Relaxed structures: Pnma TiSi(110) on P63/mmc Ru2B3(10-10)

3 cells of TiSi(110) on 3 of Ru2B3(10-10), with [1-11] along [1-210]; the film is strained by +3.6% and −3.6% in the plane and +0.0% along its normal. The learned potential PET-MAD placed the film on the substrate, for up to three pairs of terminations. DFT then relaxed up to 6 Å on each side of the interface, with the rest of the substrate held and the rest of the film rigid, and the same atoms of each slab alone.

The interface (90 B, 60 Ru, 48 Si and 48 Ti atoms), relaxed in r2SCAN+rVV10:
246
Lattice="8.7211 0 0 0 12.7603 0 0 0 38.4" pbc="T T F"
Ru 0 1.749 7.309
Ru 2.907 1.749 7.309
Ru 5.814 1.749 7.309
Ru 0 4.63 7.306
Ru 2.907 4.63 7.306
Ru 5.814 4.63 7.306
B 0 6.754 7.277
B 2.907 6.754 7.277
B 5.814 6.754 7.277
B 0.003 9.571 7.297
B 2.91 9.571 7.297
B 5.818 9.571 7.297
B 0.002 12.387 7.279
B 2.909 12.387 7.279
B 5.816 12.387 7.279
B 1.455 3.19 7.846
B 4.362 3.19 7.846
B 7.269 3.19 7.846
B 1.455 0.349 7.921
B 4.362 0.349 7.921
B 7.269 0.349 7.921
B 1.454 6.03 7.921
B 4.361 6.03 7.921
B 7.268 6.03 7.921
Ru 1.456 8.182 7.99
Ru 4.363 8.182 7.99
Ru 7.27 8.182 7.99
Ru 1.454 10.957 7.992
Ru 4.361 10.957 7.992
Ru 7.268 10.957 7.992
Ru 1.453 1.782 9.684
Ru 4.36 1.782 9.684
Ru 7.267 1.782 9.684
Ru 1.453 4.598 9.684
Ru 4.36 4.598 9.684
Ru 7.267 4.598 9.684
B 1.453 6.778 9.666
B 4.36 6.778 9.666
B 7.267 6.778 9.666
B 1.454 9.569 9.698
B 4.361 9.569 9.698
B 7.268 9.569 9.698
B 1.454 12.365 9.667
B 4.361 12.365 9.667
B 7.268 12.365 9.667
B 0.001 0.384 10.505
B 2.908 0.384 10.505
B 5.815 0.384 10.505
B 0 3.191 10.51
B 2.907 3.191 10.51
B 5.814 3.191 10.51
B 0 5.998 10.505
B 2.907 5.998 10.505
B 5.814 5.998 10.505
Ru 0.001 8.17 10.529
Ru 2.908 8.17 10.529
Ru 5.815 8.17 10.529
Ru 0 10.968 10.53
Ru 2.907 10.968 10.53
Ru 5.814 10.968 10.53
Ru 0 1.786 12.185
Ru 2.907 1.786 12.185
Ru 5.814 1.786 12.185
Ru 0 4.594 12.185
Ru 2.907 4.594 12.185
Ru 5.814 4.594 12.185
B 0 6.772 12.185
B 2.907 6.772 12.185
B 5.814 6.772 12.185
B 0 9.57 12.185
B 2.907 9.57 12.185
B 5.814 9.57 12.185
B 0 12.368 12.185
B 2.907 12.368 12.185
B 5.814 12.368 12.185
B 1.454 0.392 13.024
B 4.361 0.392 13.024
B 7.268 0.392 13.024
B 1.454 3.19 13.024
B 4.361 3.19 13.024
B 7.268 3.19 13.024
B 1.454 5.988 13.024
B 4.361 5.988 13.024
B 7.268 5.988 13.024
Ru 1.454 8.166 13.024
Ru 4.361 8.166 13.024
Ru 7.268 8.166 13.024
Ru 1.454 10.974 13.024
Ru 4.361 10.974 13.024
Ru 7.268 10.974 13.024
Ru 1.46 1.784 14.703
Ru 4.362 1.785 14.71
Ru 7.262 1.783 14.708
Ru 1.46 4.588 14.668
Ru 4.367 4.584 14.674
Ru 7.263 4.587 14.671
B 1.45 6.77 14.69
B 4.373 6.764 14.694
B 7.266 6.767 14.689
B 1.441 9.579 14.712
B 4.378 9.58 14.71
B 7.266 9.577 14.709
B 1.452 12.372 14.712
B 4.363 12.376 14.718
B 7.267 12.374 14.716
B 0.004 3.157 15.483
B 2.913 3.171 15.541
B 5.808 3.169 15.539
B -0.001 6 15.504
B 2.912 5.985 15.501
B 5.82 5.977 15.541
Ru 2.904 8.164 15.497
Ru 5.836 8.154 15.512
Ru 8.704 8.166 15.525
Ru 2.904 10.989 15.525
Ru 5.823 10.988 15.541
B 0.005 0.405 15.581
B 2.904 0.42 15.589
B 5.812 0.414 15.601
Ru 8.714 10.986 15.551
Ru 0.001 4.568 17.094
Ru 5.803 4.528 17.203
Ru 2.938 4.562 17.167
B 2.88 6.721 17.177
B 8.681 6.715 17.224
B 5.891 9.52 17.236
B 2.887 9.551 17.203
Ru 0.041 1.825 17.263
Ru 2.875 1.828 17.331
Ru 5.795 1.827 17.309
B 5.879 6.688 17.254
B 8.629 9.523 17.264
B 2.897 12.416 17.256
B 5.819 12.421 17.273
B 8.714 12.403 17.27
B 4.367 5.969 17.866
Ru 4.381 8.087 17.919
B 1.431 5.858 18.04
Ru 1.42 8.096 17.983
Ru 1.468 11.001 18
Ru 4.335 10.971 17.972
B 1.447 0.397 18.105
B 4.279 0.396 18.121
B 7.315 5.851 18.074
Ru 7.238 8.071 18.123
Ru 7.232 11.011 18.06
B 7.367 0.44 18.152
B 7.264 3.245 18.163
B 1.45 3.378 18.244
B 4.337 3.364 18.315
Si 7.99 1.877 19.633
Ti 8.633 4.404 19.645
Ti 5.824 0.116 19.683
Si 3.913 1.724 19.687
Ti 3.001 9.051 19.682
Si 2.171 6.514 19.819
Si 5.549 10.335 19.85
Si 6.82 6.163 19.996
Si 0.795 10.131 20.021
Ti 5.886 3.395 20.13
Ti 2.783 3.972 20.066
Ti 3.019 11.916 20.371
Ti 0.047 7.724 20.62
Ti 8.7 12.402 20.786
Ti 5.767 8.165 21.016
Si 1.917 1.41 21.061
Si 4.798 5.634 21.115
Si 7.647 9.903 21.307
Si 6.807 1.155 21.666
Si 1.098 5.337 21.673
Si 3.943 9.707 21.762
Ti 0.069 2.871 21.982
Ti 3.015 7.213 22.075
Ti 5.891 11.495 22.137
Ti 4.401 1.333 22.426
Ti 7.38 5.573 22.476
Ti 1.511 9.805 22.515
Si 6.433 3.155 22.834
Si 3.536 11.682 22.923
Si 2.488 2.878 23.012
Si 0.671 7.341 22.977
Si 5.425 7.009 23.192
Si 8.337 11.346 23.162
Ti 1.567 0.27 23.526
Ti 4.456 4.494 23.534
Ti 7.381 8.74 23.618
Ti 7.358 0.781 24.1
Ti 1.534 5.01 24.14
Ti 4.47 9.267 24.132
Si 0.608 2.445 24.459
Si 3.491 6.665 24.499
Si 6.415 10.942 24.517
Si 5.34 2.166 24.741
Si 8.249 6.385 24.796
Si 2.442 10.663 24.781
Ti 7.396 3.932 25.175
Ti 1.582 8.185 25.175
Ti 4.489 12.439 25.175
Ti 3 2.355 25.678
Ti 5.907 6.608 25.678
Ti 0.093 10.862 25.678
Si 5.062 4.145 26.077
Si 7.969 8.399 26.077
Si 2.155 12.652 26.077
Si 1.111 3.857 26.345
Si 4.018 8.111 26.345
Si 6.925 12.364 26.345
Ti 0.153 1.264 26.73
Ti 3.061 5.517 26.73
Ti 5.968 9.771 26.73
Ti 5.944 1.772 27.268
Ti 0.13 6.026 27.268
Ti 3.037 10.279 27.268
Si 7.912 3.476 27.652
Si 2.098 7.729 27.652
Si 5.005 11.983 27.652
Si 3.955 3.129 27.892
Si 6.862 7.382 27.892
Si 1.048 11.636 27.892
Ti 3.117 0.694 28.337
Ti 6.024 4.947 28.337
Ti 0.21 9.201 28.337
Ti 1.618 3.322 28.8
Ti 4.525 7.575 28.8
Ti 7.432 11.829 28.8
Si 0.73 0.854 29.163
Si 3.637 5.108 29.163
Si 6.544 9.361 29.163
Si 5.598 0.54 29.728
Si 8.505 4.794 29.728
Si 2.691 9.047 29.728
Ti 7.508 2.28 29.839
Ti 1.694 6.534 29.839
Ti 4.601 10.787 29.839
Ti 4.536 2.82 30.299
Ti 7.443 7.073 30.299
Ti 1.629 11.327 30.299
Si 3.612 0.205 30.936
Si 6.519 4.459 30.936
Si 0.705 8.712 30.936
Si 8.398 0.092 31.155
Ti 1.716 1.803 31.2
Si 2.584 4.345 31.155
Ti 4.623 6.056 31.2
Si 5.491 8.599 31.155
Ti 7.53 10.31 31.2

The strained slab of Pnma TiSi(110) alone (48 Si and 48 Ti atoms), relaxed in r2SCAN+rVV10:
96
Lattice="8.7211 0 0 0 12.7603 0 0 0 25.6" pbc="T T F"
Ti 5.852 0.221 7
Ti 0.038 4.474 7
Ti 2.945 8.728 7
Si 7.913 1.91 7.053
Si 2.099 6.163 7.053
Si 5.006 10.416 7.053
Si 3.976 1.837 7.27
Si 6.883 6.091 7.27
Si 1.069 10.344 7.27
Ti 5.961 3.455 7.892
Ti 0.147 7.708 7.892
Ti 3.054 11.961 7.892
Ti 2.981 4.003 8.369
Ti 5.888 8.256 8.369
Ti 0.074 12.509 8.369
Si 1.989 1.476 8.47
Si 4.896 5.73 8.47
Si 7.803 9.983 8.47
Si 6.85 1.18 9.042
Si 1.036 5.433 9.042
Si 3.943 9.687 9.042
Ti 0.149 2.967 9.38
Ti 3.056 7.22 9.38
Ti 5.963 11.474 9.38
Ti 4.472 1.317 9.877
Ti 7.379 5.571 9.877
Ti 1.565 9.824 9.877
Si 6.522 3.135 10.322
Si 0.708 7.388 10.322
Si 3.615 11.642 10.322
Si 2.566 2.794 10.554
Si 5.473 7.048 10.554
Si 8.38 11.301 10.554
Ti 1.612 0.247 10.944
Ti 4.519 4.501 10.944
Ti 7.426 8.754 10.944
Ti 7.413 0.758 11.472
Ti 1.598 5.012 11.472
Ti 4.505 9.265 11.472
Si 0.638 2.433 11.854
Si 3.545 6.686 11.854
Si 6.452 10.939 11.854
Si 5.406 2.149 12.16
Si 8.313 6.403 12.16
Si 2.499 10.656 12.16
Ti 7.461 3.939 12.553
Ti 1.647 8.193 12.553
Ti 4.554 12.446 12.553
Ti 3.065 2.362 13.055
Ti 5.972 6.615 13.055
Ti 0.158 10.869 13.055
Si 5.127 4.152 13.455
Si 8.034 8.406 13.455
Si 2.22 12.659 13.455
Si 1.176 3.864 13.722
Si 4.083 8.118 13.722
Si 6.99 12.371 13.722
Ti 0.218 1.271 14.107
Ti 3.125 5.524 14.107
Ti 6.032 9.778 14.107
Ti 6.008 1.779 14.645
Ti 0.194 6.033 14.645
Ti 3.101 10.286 14.645
Si 7.977 3.483 15.03
Si 2.163 7.737 15.03
Si 5.07 11.99 15.03
Si 4.02 3.136 15.27
Si 6.927 7.389 15.27
Si 1.113 11.643 15.27
Ti 3.182 0.701 15.714
Ti 6.089 4.954 15.714
Ti 0.275 9.208 15.714
Ti 1.683 3.329 16.177
Ti 4.59 7.582 16.177
Ti 7.497 11.836 16.177
Si 0.795 0.861 16.54
Si 3.702 5.115 16.54
Si 6.609 9.368 16.54
Si 5.663 0.547 17.106
Si 8.57 4.801 17.106
Si 2.756 9.054 17.106
Ti 7.572 2.287 17.216
Ti 1.758 6.541 17.216
Ti 4.665 10.794 17.216
Ti 4.601 2.827 17.677
Ti 7.508 7.08 17.677
Ti 1.694 11.334 17.677
Si 3.677 0.212 18.313
Si 6.584 4.466 18.313
Si 0.77 8.719 18.313
Si 8.463 0.099 18.533
Si 2.649 4.352 18.533
Si 5.556 8.606 18.533
Ti 1.781 1.81 18.577
Ti 4.688 6.063 18.577
Ti 7.595 10.317 18.577

The interface (90 B, 60 Ru, 48 Si and 48 Ti atoms), relaxed in r2SCAN+rVV10:
246
Lattice="8.7211 0 0 0 12.7603 0 0 0 38.4" pbc="T T F"
Ru 0 1.749 7.135
Ru 2.907 1.749 7.135
Ru 5.814 1.749 7.135
Ru 0 4.63 7.132
Ru 2.907 4.63 7.132
Ru 5.814 4.63 7.132
B 0 6.754 7.103
B 2.907 6.754 7.103
B 5.814 6.754 7.103
B 0.003 9.571 7.123
B 2.91 9.571 7.123
B 5.818 9.571 7.123
B 0.002 12.387 7.105
B 2.909 12.387 7.105
B 5.816 12.387 7.105
B 1.455 0.349 7.747
B 4.362 0.349 7.747
B 7.269 0.349 7.747
B 1.455 3.19 7.672
B 4.362 3.19 7.672
B 7.269 3.19 7.672
B 1.454 6.03 7.747
B 4.361 6.03 7.747
B 7.268 6.03 7.747
Ru 1.456 8.182 7.816
Ru 4.363 8.182 7.816
Ru 7.27 8.182 7.816
Ru 1.454 10.957 7.818
Ru 4.361 10.957 7.818
Ru 7.268 10.957 7.818
Ru 1.453 1.782 9.51
Ru 4.36 1.782 9.51
Ru 7.267 1.782 9.51
Ru 1.453 4.598 9.51
Ru 4.36 4.598 9.51
Ru 7.267 4.598 9.51
B 1.453 6.778 9.492
B 4.36 6.778 9.492
B 7.267 6.778 9.492
B 1.454 9.569 9.524
B 4.361 9.569 9.524
B 7.268 9.569 9.524
B 1.454 12.365 9.493
B 4.361 12.365 9.493
B 7.268 12.365 9.493
B 0.001 0.384 10.331
B 2.908 0.384 10.331
B 5.815 0.384 10.331
B 0 3.191 10.336
B 2.907 3.191 10.336
B 5.814 3.191 10.336
B 0 5.998 10.331
B 2.907 5.998 10.331
B 5.814 5.998 10.331
Ru 0.001 8.17 10.355
Ru 2.908 8.17 10.355
Ru 5.815 8.17 10.355
Ru 0 10.968 10.356
Ru 2.907 10.968 10.356
Ru 5.814 10.968 10.356
Ru 0 1.786 12.011
Ru 2.907 1.786 12.011
Ru 5.814 1.786 12.011
Ru 0 4.594 12.011
Ru 2.907 4.594 12.011
Ru 5.814 4.594 12.011
B 0 6.772 12.011
B 2.907 6.772 12.011
B 5.814 6.772 12.011
B 0 9.57 12.011
B 2.907 9.57 12.011
B 5.814 9.57 12.011
B 0 12.368 12.011
B 2.907 12.368 12.011
B 5.814 12.368 12.011
B 1.454 0.392 12.85
B 4.361 0.392 12.85
B 7.268 0.392 12.85
B 1.454 3.19 12.85
B 4.361 3.19 12.85
B 7.268 3.19 12.85
B 1.454 5.988 12.85
B 4.361 5.988 12.85
B 7.268 5.988 12.85
Ru 1.454 8.166 12.85
Ru 4.361 8.166 12.85
Ru 7.268 8.166 12.85
Ru 1.454 10.974 12.85
Ru 4.361 10.974 12.85
Ru 7.268 10.974 12.85
Ru 1.471 1.792 14.524
Ru 4.391 1.796 14.526
Ru 7.27 1.795 14.536
Ru 1.44 4.588 14.514
Ru 4.378 4.584 14.537
Ru 7.257 4.588 14.53
B 1.437 6.766 14.519
B 4.373 6.76 14.531
B 7.266 6.758 14.533
B 1.457 9.573 14.524
B 4.35 9.56 14.52
B 7.29 9.557 14.524
B 1.479 12.377 14.52
B 4.373 12.384 14.517
B 7.283 12.381 14.524
B 2.906 5.979 15.32
Ru 5.83 8.15 15.33
Ru 2.882 8.168 15.327
Ru 0.048 10.978 15.318
Ru 5.801 10.975 15.279
B 0.022 0.408 15.363
B 2.941 0.397 15.37
B 5.83 0.399 15.379
B 2.924 3.194 15.366
B 8.703 3.185 15.361
B 5.823 5.963 15.433
B 8.703 5.991 15.373
Ru 0.012 8.159 15.372
Ru 2.917 10.982 15.357
B 5.833 3.203 15.501
B 5.785 9.54 16.937
Ru 2.994 1.801 17.004
Ru 2.862 4.61 17.022
Ru 8.621 4.612 17.035
B 2.902 6.778 16.966
B 0.065 12.38 17.003
B 5.86 12.389 17.012
Ru 0.022 1.821 17.063
B 5.884 6.738 17.084
B 8.686 6.737 17.118
B 0.15 9.502 17.091
B 2.807 9.59 17.108
B 2.963 12.386 17.063
Ru 5.899 1.754 17.152
Ru 5.849 4.588 17.247
Ru 7.292 10.893 17.573
B 1.443 5.973 17.672
B 4.322 6.036 17.727
Ru 4.331 8.19 17.725
B 1.583 0.472 17.78
Ru 4.414 10.984 17.831
B 7.361 0.279 17.928
B 4.418 0.358 17.936
B 1.286 3.457 17.932
Ru 7.313 8.122 17.893
Ru 1.495 11.011 17.946
Ru 1.51 8.059 17.997
B 7.228 3.161 18.217
B 7.3 5.93 18.213
B 4.418 1.723 18.871
Si 4.115 4.534 19.048
Si 5.917 9.481 19.186
Si 0.392 0.647 19.306
Ti 2.302 2.412 19.471
Ti 5.286 6.793 19.558
Ti 1.014 5.283 19.736
Ti 7.883 11.325 19.773
Ti 6.606 1.331 19.853
Si 8.646 2.979 19.976
Ti 3.495 9.658 19.965
Si 2.819 7.171 20.08
Si 5.5 11.601 20.134
Si 7.747 6.935 20.211
Si 1.622 11.292 20.43
Ti 6.674 4.417 20.516
Si 4.676 2.696 20.587
Ti 0.877 8.671 20.932
Ti 3.647 0.184 20.953
Ti 3.753 4.928 21.497
Ti 6.609 9.148 21.527
Ti 0.761 0.696 21.675
Si 2.742 2.336 21.936
Si 5.812 6.49 21.926
Si 8.587 10.77 22.003
Si 7.508 2.152 22.08
Si 1.738 6.317 22.051
Si 4.591 10.559 22.122
Ti 0.842 3.876 22.457
Ti 3.784 8.03 22.458
Ti 6.654 12.379 22.511
Ti 8.142 6.528 22.988
Ti 2.265 10.733 23.025
Ti 5.167 2.239 23.055
Si 7.186 4.099 23.356
Si 1.428 8.279 23.418
Si 4.298 12.54 23.419
Si 3.268 3.773 23.737
Si 6.18 7.985 23.73
Si 0.36 12.238 23.785
Ti 2.306 1.158 24.144
Ti 5.198 5.416 24.162
Ti 8.12 9.637 24.169
Ti 8.076 1.693 24.608
Ti 2.262 5.947 24.608
Ti 5.169 10.2 24.608
Si 1.314 3.352 25.02
Si 4.221 7.605 25.02
Si 7.128 11.858 25.02
Si 6.09 3.06 25.303
Si 0.276 7.314 25.303
Si 3.183 11.567 25.303
Ti 5.246 0.598 25.701
Ti 8.153 4.851 25.701
Ti 2.339 9.105 25.701
Ti 3.751 3.258 26.183
Ti 6.658 7.512 26.183
Ti 0.844 11.765 26.183
Si 2.908 0.806 26.575
Si 5.815 5.06 26.575
Si 0.001 9.313 26.575
Si 7.699 0.53 26.863
Si 1.885 4.784 26.863
Si 4.792 9.037 26.863
Ti 0.936 2.178 27.314
Ti 3.843 6.432 27.314
Ti 6.75 10.685 27.314
Ti 6.699 2.703 27.773
Ti 0.885 6.957 27.773
Ti 3.792 11.21 27.773
Si 5.771 0.142 28.141
Si 8.678 4.395 28.141
Si 2.864 8.649 28.141
Si 4.703 4.095 28.429
Si 7.61 8.348 28.429
Si 1.796 12.601 28.429
Ti 3.865 1.622 28.803
Ti 6.772 5.875 28.803
Ti 0.958 10.129 28.803
Ti 2.374 4.211 29.3
Ti 5.281 8.465 29.3
Ti 8.188 12.718 29.3
Si 1.498 1.72 29.921
Si 4.405 5.973 29.921
Si 7.312 10.227 29.921
Si 6.329 1.395 30.217
Si 0.515 5.649 30.217
Si 3.422 9.902 30.217
Ti 8.19 3.202 30.269
Ti 2.376 7.455 30.269
Ti 5.283 11.709 30.269
Ti 5.343 3.638 30.774
Ti 8.249 7.891 30.774
Ti 2.436 12.145 30.774
Si 4.253 1.246 31.346
Si 7.16 5.499 31.346
Si 1.345 9.753 31.346

The strained slab of Pnma TiSi(110) alone (48 Si and 48 Ti atoms), relaxed in r2SCAN+rVV10:
96
Lattice="8.7211 0 0 0 12.7603 0 0 0 25.6" pbc="T T F"
Si 0.416 1.009 6.576
Si 3.323 5.262 6.576
Si 6.23 9.515 6.576
Ti 2.295 2.859 7.149
Ti 5.202 7.112 7.149
Ti 8.11 11.366 7.149
Ti 6.679 1.122 7.664
Si 8.575 2.996 7.707
Ti 0.866 5.375 7.664
Si 2.761 7.25 7.707
Ti 3.773 9.628 7.664
Si 5.668 11.503 7.707
Si 4.737 2.661 8.086
Si 7.645 6.915 8.086
Si 1.831 11.168 8.086
Ti 3.795 0.12 8.672
Ti 6.702 4.374 8.672
Ti 0.888 8.627 8.672
Ti 0.892 0.65 9.107
Ti 3.799 4.904 9.107
Ti 6.706 9.157 9.107
Si 2.856 2.304 9.514
Si 5.763 6.557 9.514
Si 8.67 10.811 9.514
Si 7.634 2.059 9.793
Si 1.82 6.312 9.793
Si 4.726 10.566 9.793
Ti 0.943 3.824 10.148
Ti 3.85 8.077 10.148
Ti 6.757 12.331 10.148
Ti 5.268 2.207 10.677
Ti 8.175 6.461 10.677
Ti 2.361 10.714 10.677
Si 7.323 4.011 11.105
Si 1.509 8.265 11.105
Si 4.416 12.518 11.105
Si 3.361 3.734 11.364
Si 6.268 7.987 11.364
Si 0.454 12.241 11.364
Ti 2.408 1.135 11.77
Ti 5.315 5.388 11.77
Ti 8.222 9.642 11.77
Ti 8.18 1.666 12.263
Ti 2.366 5.92 12.263
Ti 5.273 10.173 12.263
Si 1.418 3.324 12.675
Si 4.325 7.578 12.675
Si 7.232 11.831 12.675
Si 6.194 3.033 12.957
Si 0.379 7.286 12.957
Si 3.287 11.54 12.957
Ti 5.35 0.571 13.356
Ti 8.257 4.824 13.356
Ti 2.443 9.077 13.356
Ti 3.854 3.231 13.837
Ti 6.761 7.484 13.837
Ti 0.947 11.738 13.837
Si 3.012 0.779 14.23
Si 5.919 5.032 14.23
Si 0.105 9.286 14.23
Si 7.803 0.503 14.518
Si 1.989 4.756 14.518
Si 4.896 9.009 14.518
Ti 1.039 2.151 14.969
Ti 3.946 6.404 14.969
Ti 6.853 10.658 14.969
Ti 6.802 2.676 15.428
Ti 0.988 6.929 15.428
Ti 3.895 11.183 15.428
Si 5.874 0.115 15.796
Si 0.06 4.368 15.796
Si 2.967 8.621 15.796
Si 4.807 4.067 16.084
Si 7.714 8.321 16.084
Si 1.9 12.574 16.084
Ti 3.969 1.595 16.457
Ti 6.876 5.848 16.457
Ti 1.062 10.101 16.457
Ti 2.477 4.184 16.955
Ti 5.384 8.437 16.955
Ti 8.291 12.691 16.955
Si 1.602 1.692 17.576
Si 4.509 5.946 17.576
Si 7.416 10.199 17.576
Si 6.433 1.368 17.872
Ti 8.293 3.175 17.924
Si 0.619 5.621 17.872
Ti 2.479 7.428 17.924
Si 3.526 9.875 17.872
Ti 5.386 11.681 17.924
Ti 5.446 3.61 18.429
Ti 8.353 7.864 18.429
Ti 2.539 12.117 18.429
Si 4.356 1.218 19.001
Si 7.263 5.472 19.001
Si 1.449 9.725 19.001
